Relaxed surfaces of Te3Sb2 (R-3m)

Miller indices refer to the conventional cell with roughly a = 4.3 Å, c = 31.3 Å. A slab's termination, or an adsorbate's site, needn't be the most stable one. Unless it was free, the lattice is the bulk crystal's, which may come from another functional.

A (0001) slab (2 Sb and 3 Te atoms), relaxed in r2SCAN:
5
Lattice="4.3055 0 0 -2.1528 3.7287 0 0 0 21.638" pbc="T T F"
Te 0 0 7.141
Sb 2.153 1.243 8.829
Te 0 2.486 10.819
Sb 0 0 12.809
Te 2.153 1.243 14.497

A (0001) slab with H added as an adsorbate (1 H, 6 Sb and 9 Te atoms, net moment 0.9 μB), relaxed in r2SCAN with the first 9 atoms held:
16
Lattice="0 7.4574 0 -6.4583 3.7287 0 0 0 21.638" pbc="T T F"
Te 0 0 5.891
Te -2.153 3.729 5.891
Te -4.306 7.457 5.891
Sb -2.153 1.243 7.579
Sb -4.306 4.972 7.579
Sb 0 4.972 7.579
Te -4.306 2.486 9.569
Te 0 2.486 9.569
Te -2.153 6.215 9.569
H -5.118 6.981 10.673
Sb -6.344 3.813 11.584
Sb -2.02 3.783 11.587
Sb -3.991 7.635 11.969
Te -4.17 5.024 13.295
Te -6.342 8.788 13.294
Te -1.628 1.545 13.529

A (0001) slab with H added as an adsorbate (1 H, 6 Sb and 9 Te atoms, net moment 1 μB), relaxed in r2SCAN with the first 9 atoms held:
16
Lattice="0 7.4574 0 -6.4583 3.7287 0 0 0 21.638" pbc="T T F"
Te 0 0 5.891
Te -2.153 3.729 5.891
Te -4.306 7.457 5.891
Sb -2.153 1.243 7.579
Sb -4.306 4.972 7.579
Sb 0 4.972 7.579
Te -4.306 2.486 9.569
Te 0 2.486 9.569
Te -2.153 6.215 9.569
Sb -4.331 7.52 11.536
Sb -0.065 7.452 11.54
Sb -2.095 3.699 11.563
Te -0.032 5.004 13.22
Te -2.196 8.713 13.221
Te -4.558 5.116 13.484
H -5.885 5.891 14.207

A (0001) slab (6 Sb and 9 Te atoms), relaxed in r2SCAN with the first 9 atoms held:
15
Lattice="0 7.4574 0 -6.4583 3.7287 0 0 0 21.638" pbc="T T F"
Te 0 0 5.891
Te -2.153 3.729 5.891
Te -4.306 7.457 5.891
Sb -2.153 1.243 7.579
Sb -4.306 4.972 7.579
Sb 0 4.972 7.579
Te -4.306 2.486 9.569
Te 0 2.486 9.569
Te -2.153 6.215 9.569
Sb 0 0 11.562
Sb -2.15 3.727 11.551
Sb -4.305 7.458 11.56
Te -2.16 1.249 13.244
Te -4.308 4.973 13.237
Te -0.009 4.975 13.244

A (0001) slab with CO added as an adsorbate (1 C, 1 O, 6 Sb and 9 Te atoms), relaxed in r2SCAN with the first 9 atoms held:
17
Lattice="0 7.4574 0 -6.4583 3.7287 0 0 0 21.638" pbc="T T F"
Te 0 0 5.891
Te -2.153 3.729 5.891
Te -4.306 7.457 5.891
Sb -2.153 1.243 7.579
Sb -4.306 4.972 7.579
Sb 0 4.972 7.579
Te -4.306 2.486 9.569
Te 0 2.486 9.569
Te -2.153 6.215 9.569
Sb -2.151 3.731 11.559
Sb -4.311 7.46 11.56
Sb 0 7.455 11.558
Te -2.153 1.244 13.243
Te -4.307 4.971 13.243
Te -6.456 8.699 13.245
C -2.504 6.372 16.5
O -3.337 6.911 17.033
